Relaxed structures from a DFT study of COS adsorbed on bare α-Al2O3(0001)

They can include metastable forms and reference structures, such as a clean host or a free molecule. Learned potentials proposed many of the starting structures, and made any amorphous part.

A slab (Al56CO85S), relaxed in r2SCAN+rVV10 with the first 35 atoms held:
143
Lattice="12.5758 0 0 -6.2879 10.891 0 0 0 24" pbc="T T F"
Al 0.001 0 5
Al 8.085 1.556 5
Al 3.594 3.112 5
Al -0.897 4.668 5
Al 7.187 6.224 5
Al 2.696 7.78 5
Al -1.796 9.335 5
O 11.002 0.59 5.137
O 1.299 1.069 5.137
O 3.871 1.453 5.137
O 6.511 2.146 5.137
O 9.383 2.625 5.137
O -0.621 3.009 5.137
O 2.019 3.702 5.137
O 4.892 4.181 5.137
O 7.464 4.565 5.137
O -2.472 5.258 5.137
O 0.401 5.737 5.137
O 2.972 6.121 5.137
O 5.612 6.814 5.137
O -4.091 7.293 5.137
O -1.519 7.677 5.137
O 1.121 8.369 5.137
O 3.994 8.848 5.137
O 6.565 9.233 5.137
O -3.37 9.925 5.137
O -0.498 10.404 5.137
O 2.074 10.789 5.137
Al 5.391 1.038 6.002
Al 0.899 2.594 6.002
Al 8.984 4.149 6.002
Al 4.492 5.705 6.002
Al 0.001 7.261 6.002
Al -4.49 8.817 6.002
Al 3.594 10.373 6.002
Al 2.695 0.52 6.284
Al 10.782 2.075 6.284
Al 6.289 3.631 6.283
Al 1.796 5.186 6.284
Al -2.694 6.741 6.284
Al 5.391 8.299 6.284
Al 0.899 9.854 6.284
O 4.277 0.06 7.284
O 6.792 0.561 7.283
O 9.594 0.933 7.281
O -0.215 1.619 7.279
O 2.303 2.116 7.279
O 5.102 2.49 7.281
O 7.868 3.173 7.284
O 10.38 3.674 7.278
O 0.611 4.048 7.279
O 3.382 4.734 7.277
O 5.894 5.229 7.281
O 8.694 5.603 7.282
O -1.113 6.286 7.283
O 1.403 6.785 7.283
O 4.205 7.159 7.283
O 6.972 7.84 7.283
O -3.088 8.339 7.284
O -0.287 8.714 7.284
O 2.481 9.397 7.282
O 4.998 9.895 7.283
O -4.777 10.264 7.278
Al 0.006 0.004 8.174
Al 8.087 1.556 8.178
Al 3.59 3.117 8.172
Al -0.898 4.663 8.176
Al 7.185 6.223 8.178
Al 2.696 7.78 8.178
Al -1.796 9.333 8.179
Al 5.389 1.039 8.574
Al 0.899 2.595 8.603
Al 8.984 4.15 8.583
Al 4.491 5.706 8.582
Al 0.002 7.257 8.582
Al -4.491 8.816 8.577
Al 3.598 10.374 8.581
O 8.377 0.104 9.479
O 11.176 0.476 9.477
O 1.114 0.96 9.457
O 3.888 1.657 9.479
O 6.677 2.029 9.486
O 9.197 2.533 9.48
O -0.622 3.225 9.461
O 2.206 3.598 9.459
O 4.709 4.093 9.479
O 7.475 4.772 9.48
O -2.303 5.145 9.481
O 0.217 5.644 9.483
O 2.986 6.326 9.483
O 5.784 6.7 9.48
O 8.301 7.204 9.484
O -1.505 7.885 9.481
O 1.293 8.255 9.482
O 3.81 8.757 9.481
O 6.585 9.435 9.488
O -3.204 9.809 9.487
O -0.684 10.318 9.487
Al 2.682 0.533 10.469
Al 10.796 2.08 10.476
Al 6.284 3.634 10.478
Al 1.791 5.17 10.481
Al -2.691 6.737 10.479
Al 5.39 8.302 10.479
Al 0.903 9.853 10.479
Al 0.004 0.02 10.756
Al 8.094 1.558 10.76
Al 3.577 3.114 10.75
Al -0.887 4.655 10.759
Al 7.186 6.223 10.761
Al 2.695 7.774 10.76
Al -1.798 9.336 10.763
O 6.972 0.447 11.621
O 9.612 1.143 11.623
O -0.385 1.544 11.605
O 2.45 2.011 11.593
O 5.102 2.702 11.62
O 7.683 3.081 11.623
O -2.016 3.559 11.628
O 0.626 4.232 11.62
O 3.19 4.632 11.632
O 6.066 5.115 11.625
O 8.706 5.809 11.625
O -1.296 6.185 11.622
O 1.576 6.665 11.625
O 4.216 7.366 11.625
O 6.783 7.746 11.624
O -2.916 8.227 11.626
O -0.277 8.919 11.626
O 2.298 9.302 11.623
O 5.175 9.791 11.622
O -4.77 10.488 11.639
O -2.202 10.864 11.625
Al 5.394 1.041 11.678
Al 8.984 4.149 11.744
Al 4.489 5.705 11.737
Al 0.001 7.257 11.739
Al -4.495 8.82 11.696
Al 3.597 10.373 11.74
Al 0.894 2.596 11.999
O 1.13 2.305 13.967
C 1.967 1.561 14.343
S 3.036 0.596 14.863
